Relaxed structures: Be3ZnTe4

In Be3ZnTe4, every Zn atom was replaced by Mg, Cd or Hg. Each began in the structure of Be3ZnTe4, and the atoms and the lattice relaxed within its symmetry.

Be3ZnTe4 (P-43m), relaxed in HSE06 (our DFT code):
{"group": "P-43m", "cell": {"a": 5.763}, "sites": [["Be", "3c", 0, 0.5, 0.5], ["Te", "4e", 0.2607, 0.2607, 0.2607], ["Zn", "1a", 0, 0, 0]]}

Be3ZnTe4 (P-43m), relaxed in WC (GPAW):
{"group": "P-43m", "cell": {"a": 5.73}, "sites": [["Be", "3c", 0, 0.5, 0.5], ["Te", "4e", 0.2598, 0.2598, 0.2598], ["Zn", "1a", 0, 0, 0]]}

Be3ZnTe4 (P-43m), relaxed in SCAN+rVV10 (VASP):
{"group": "P-43m", "cell": {"a": 5.746}, "sites": [["Be", "3c", 0, 0.5, 0.5], ["Te", "4e", 0.2594, 0.2594, 0.2594], ["Zn", "1a", 0, 0, 0]]}

Be3ZnTe4 (P-43m), relaxed in SCAN0 (VASP):
{"group": "P-43m", "cell": {"a": 5.74}, "sites": [["Be", "3c", 0, 0.5, 0.5], ["Te", "4e", 0.2598, 0.2598, 0.2598], ["Zn", "1a", 0, 0, 0]]}

Be3MgTe4 (P-43m), relaxed in HSE06 (our DFT code):
{"group": "P-43m", "cell": {"a": 5.852}, "sites": [["Be", "3c", 0, 0.5, 0.5], ["Mg", "1a", 0, 0, 0], ["Te", "4e", 0.266, 0.266, 0.266]]}

Be3MgTe4 (P-43m), relaxed in WC (GPAW):
{"group": "P-43m", "cell": {"a": 5.833}, "sites": [["Be", "3c", 0, 0.5, 0.5], ["Mg", "1a", 0, 0, 0], ["Te", "4e", 0.2664, 0.2664, 0.2664]]}

Be3MgTe4 (P-43m), relaxed in SCAN+rVV10 (VASP):
{"group": "P-43m", "cell": {"a": 5.849}, "sites": [["Be", "3c", 0, 0.5, 0.5], ["Mg", "1a", 0, 0, 0], ["Te", "4e", 0.2655, 0.2655, 0.2655]]}

Be3MgTe4 (P-43m), relaxed in SCAN0 (VASP):
{"group": "P-43m", "cell": {"a": 5.836}, "sites": [["Be", "3c", 0, 0.5, 0.5], ["Mg", "1a", 0, 0, 0], ["Te", "4e", 0.2654, 0.2654, 0.2654]]}

Be3CdTe4 (P-43m), relaxed in HSE06 (our DFT code):
{"group": "P-43m", "cell": {"a": 5.876}, "sites": [["Be", "3c", 0, 0.5, 0.5], ["Cd", "1a", 0, 0, 0], ["Te", "4e", 0.2687, 0.2687, 0.2687]]}

Be3CdTe4 (P-43m), relaxed in WC (GPAW):
{"group": "P-43m", "cell": {"a": 5.841}, "sites": [["Be", "3c", 0, 0.5, 0.5], ["Cd", "1a", 0, 0, 0], ["Te", "4e", 0.2683, 0.2683, 0.2683]]}

Be3CdTe4 (P-43m), relaxed in SCAN+rVV10 (VASP):
{"group": "P-43m", "cell": {"a": 5.861}, "sites": [["Be", "3c", 0, 0.5, 0.5], ["Cd", "1a", 0, 0, 0], ["Te", "4e", 0.2682, 0.2682, 0.2682]]}

Be3CdTe4 (P-43m), relaxed in SCAN0 (VASP):
{"group": "P-43m", "cell": {"a": 5.855}, "sites": [["Be", "3c", 0, 0.5, 0.5], ["Cd", "1a", 0, 0, 0], ["Te", "4e", 0.2682, 0.2682, 0.2682]]}

Be3HgTe4 (P-43m), relaxed in SCAN+rVV10 (VASP):
{"group": "P-43m", "cell": {"a": 5.843}, "sites": [["Be", "3c", 0, 0.5, 0.5], ["Hg", "1a", 0, 0, 0], ["Te", "4e", 0.2682, 0.2682, 0.2682]]}

Be3HgTe4 (P-43m), relaxed in SCAN0 (VASP):
{"group": "P-43m", "cell": {"a": 5.843}, "sites": [["Be", "3c", 0, 0.5, 0.5], ["Hg", "1a", 0, 0, 0], ["Te", "4e", 0.2683, 0.2683, 0.2683]]}

Be3CdTe4 (P-43m), held on the lattice of Be3ZnTe4, relaxed in HSE06 (our DFT code):
{"group": "P-43m", "cell": {"a": 5.763}, "sites": [["Be", "3c", 0, 0.5, 0.5], ["Cd", "1a", 0, 0, 0], ["Te", "4e", 0.2693, 0.2693, 0.2693]]}

Be3CdTe4 (P-43m), held on the lattice of Be3ZnTe4, relaxed in PBEsol (our DFT code):
{"group": "P-43m", "cell": {"a": 5.724}, "sites": [["Be", "3c", 0, 0.5, 0.5], ["Cd", "1a", 0, 0, 0], ["Te", "4e", 0.2694, 0.2694, 0.2694]]}

Be3CdTe4 (P-43m), held on the lattice of Be3ZnTe4, relaxed in r2SCAN (our DFT code):
{"group": "P-43m", "cell": {"a": 5.776}, "sites": [["Be", "3c", 0, 0.5, 0.5], ["Cd", "1a", 0, 0, 0], ["Te", "4e", 0.2689, 0.2689, 0.2689]]}

Be3CdTe4 (P-43m), held on the lattice of Be3ZnTe4, relaxed in WC (GPAW):
{"group": "P-43m", "cell": {"a": 5.73}, "sites": [["Be", "3c", 0, 0.5, 0.5], ["Cd", "1a", 0, 0, 0], ["Te", "4e", 0.269, 0.269, 0.269]]}

Be3CdTe4 (P-43m), held on the lattice of Be3ZnTe4, relaxed in SCAN+rVV10 (VASP):
{"group": "P-43m", "cell": {"a": 5.746}, "sites": [["Be", "3c", 0, 0.5, 0.5], ["Cd", "1a", 0, 0, 0], ["Te", "4e", 0.2688, 0.2688, 0.2688]]}

Be3CdTe4 (P-43m), held on the lattice of Be3ZnTe4, relaxed in SCAN0 (VASP):
{"group": "P-43m", "cell": {"a": 5.74}, "sites": [["Be", "3c", 0, 0.5, 0.5], ["Cd", "1a", 0, 0, 0], ["Te", "4e", 0.2688, 0.2688, 0.2688]]}
